Relaxed structures from a DFT study of a recoiling Si atom in Si3N4; β-Si3N4 structure, bonded to 4 N, 182-atom cell at 0 K, towards that neighbour, 3° from pointing at a bonded neighbour, 90° from the c axis, on a line that passes 0.1 Å from the N atom 1.7 Å ahead

They can include metastable forms, forms that only their symmetry keeps from distorting, and reference structures, such as a clean host or a free molecule. Many lattices were held, and may come from another functional. Learned potentials proposed many of the starting structures, and made any amorphous part.

A supercell after a recoil (104 N and 78 Si atoms), relaxed in r2SCAN:
182
Lattice="11.4032 6.5836 0 11.4032 -6.5836 2.9051 7.6021 0 -11.6204" pbc="T T T"
Si 10.202 1.034 -10.93
Si 13.137 1.451 -10.891
N 11.529 2.096 -10.911
N 16.316 2.128 -10.895
Si 18.885 3.875 -10.893
N 20.481 4.561 -10.909
N 11.504 -2.241 -9.46
N 14.266 -2.24 -9.462
Si 15.48 2.732 -9.456
N 15.28 4.369 -9.455
N 18.108 4.422 -9.452
Si 16.602 5.354 -9.454
Si 9.903 -1.612 -9.436
Si 17.532 -1.538 -9.439
Si 12.874 -1.204 -9.439
Si 20.501 -1.196 -9.381
N 10.048 0.141 -9.444
N 17.707 0.174 -9.439
N 13.946 1.895 -9.449
N 21.517 1.971 -9.44
Si 23.125 2.631 -9.414
N 19.105 -2.242 -9.309
Si 16.902 -5.133 -8.034
N 20.142 -4.561 -8.029
N 15.357 -4.404 -8.011
Si 22.682 -2.796 -8.012
Si 15.044 -2.734 -8.019
N 16.622 -1.965 -8.014
N 24.214 -2.003 -8.02
N 12.935 -0.266 -7.992
N 20.575 -0.206 -7.978
N 28.143 -0.245 -8.013
Si 25.413 1.122 -8.025
Si 17.684 1.173 -8.028
Si 13.137 1.446 -7.999
Si 20.631 1.538 -8.016
N 8.737 2.037 -7.965
N 11.527 2.092 -7.986
N 16.283 2.137 -7.998
N 23.983 2.092 -8.022
N 19.053 2.186 -7.998
Si 18.881 3.918 -7.998
N 20.482 4.559 -7.981
N 16.734 6.345 -7.991
Si 10.195 1.029 -7.947
Si 13.708 5.015 -6.57
N 17.748 -4.683 -6.545
Si 19.402 -4.612 -6.543
N 21.844 -2.354 -6.542
N 11.535 -2.266 -6.529
N 14.376 -2.128 -6.536
Si 10.002 -1.651 -6.525
Si 12.82 -1.239 -6.529
Si 16.831 -1.236 -6.536
Si 24.419 -1.098 -6.541
Si 21.459 -0.661 -6.54
N 23.019 -0.007 -6.539
N 10.08 0.125 -6.512
N 17.61 0.221 -6.537
N 25.506 0.251 -6.538
Si 23.129 1.752 -6.538
N 13.93 1.923 -6.533
N 21.409 1.99 -6.539
Si 15.5 2.647 -6.546
N 15.297 4.352 -6.524
N 18.075 4.386 -6.537
Si 16.669 5.395 -6.544
Si 16.899 -5.127 -5.055
N 12.577 -4.485 -5.055
N 15.354 -4.398 -5.069
Si 22.679 -2.802 -5.069
N 9.074 -2.024 -5.077
N 16.619 -1.962 -5.055
N 24.21 -2.003 -5.064
N 12.942 -0.25 -5.074
N 5.313 -0.243 -5.082
N 20.575 -0.207 -5.1
Si 10.117 1.092 -5.085
Si 25.41 1.128 -5.054
Si 17.695 1.165 -5.053
Si 13.094 1.465 -5.082
Si 20.639 1.535 -5.061
N 8.717 2.134 -5.092
N 11.499 2.137 -5.085
N 16.29 2.142 -5.074
N 19.058 2.18 -5.078
Si 11.284 3.85 -5.093
Si 18.888 3.908 -5.089
N 12.86 4.577 -5.106
Si 15.039 -2.727 -5.049
N 19.102 -2.239 -3.766
Si 11.722 -3.938 -3.663
Si 20.502 -1.2 -3.697
Si 13.697 5.019 -3.651
N 17.734 -4.642 -3.627
Si 19.315 -3.951 -3.63
N 21.837 -2.298 -3.64
N 11.5 -2.23 -3.603
N 14.259 -2.226 -3.61
Si 9.907 -1.57 -3.635
Si 17.53 -1.54 -3.631
Si 5.275 -1.194 -3.632
Si 12.865 -1.185 -3.623
N 10.083 0.157 -3.627
N 17.703 0.175 -3.635
N 25.359 0.152 -3.628
N 6.328 1.93 -3.628
N 13.918 1.933 -3.622
N 21.522 1.971 -3.638
Si 7.915 2.63 -3.633
Si 15.494 2.641 -3.619
N 10.479 4.354 -3.642
N 15.293 4.355 -3.629
N 18.081 4.374 -3.626
Si 13.92 -5.476 -2.186
Si 16.894 -5.108 -2.169
N 12.521 -4.452 -2.193
N 15.305 -4.429 -2.179
Si 7.496 -2.716 -2.183
Si 15.092 -2.716 -2.171
N 9.076 -2.012 -2.17
N 16.685 -2.009 -2.192
N 5.309 -0.253 -2.176
N 12.911 -0.25 -2.16
N 20.519 -0.263 -2.22
Si 10.117 1.106 -2.18
Si 17.724 1.119 -2.171
Si 5.497 1.469 -2.175
Si 13.087 1.473 -2.171
Si 20.704 1.469 -2.197
N 8.721 2.13 -2.186
N 11.497 2.145 -2.177
N 16.318 2.126 -2.177
N 19.11 2.148 -2.183
Si 11.284 3.858 -2.186
N 12.87 4.558 -2.195
N 19.102 -2.237 -0.766
Si 20.491 -1.202 -0.755
N 2.516 0.124 -0.758
N 13.882 -6.423 -0.736
N 10.135 -4.668 -0.742
Si 11.718 -3.958 -0.74
N 6.691 -2.224 -0.728
N 11.506 -2.242 -0.686
N 14.29 -2.216 -0.721
Si 9.914 -1.561 -0.723
Si 17.51 -1.564 -0.721
Si 5.281 -1.213 -0.73
Si 12.887 -1.196 -0.703
N 10.094 0.16 -0.724
N 17.696 0.159 -0.73
N 6.337 1.918 -0.73
N 13.928 1.914 -0.718
Si 7.923 2.627 -0.724
Si 15.516 2.609 -0.713
N 15.31 4.323 -0.734
N 10.483 4.36 -0.736
Si 13.716 4.982 -0.744
Si 13.928 -5.481 0.712
N 12.524 -4.453 0.724
N 15.307 -4.44 0.722
Si 7.499 -2.725 0.717
Si 15.093 -2.724 0.729
N 9.088 -2.015 0.743
N 16.673 -2.008 0.734
N 5.304 -0.267 0.721
N 20.526 -0.257 0.703
Si 10.109 1.127 0.719
Si 17.728 1.1 0.727
Si 13.091 1.474 0.737
Si 20.7 1.463 0.703
N 16.321 2.112 0.74
N 19.112 2.145 0.719
N 11.5 2.152 0.728
N 12.916 -0.261 0.764
N 19.108 -2.248 2.147
N 10.136 -4.649 2.159
Si 11.714 -3.951 2.166
N 14.239 -2.292 2.178
Si 17.523 -1.577 2.203
Si 20.483 -1.206 2.166
N 17.768 0.144 2.17
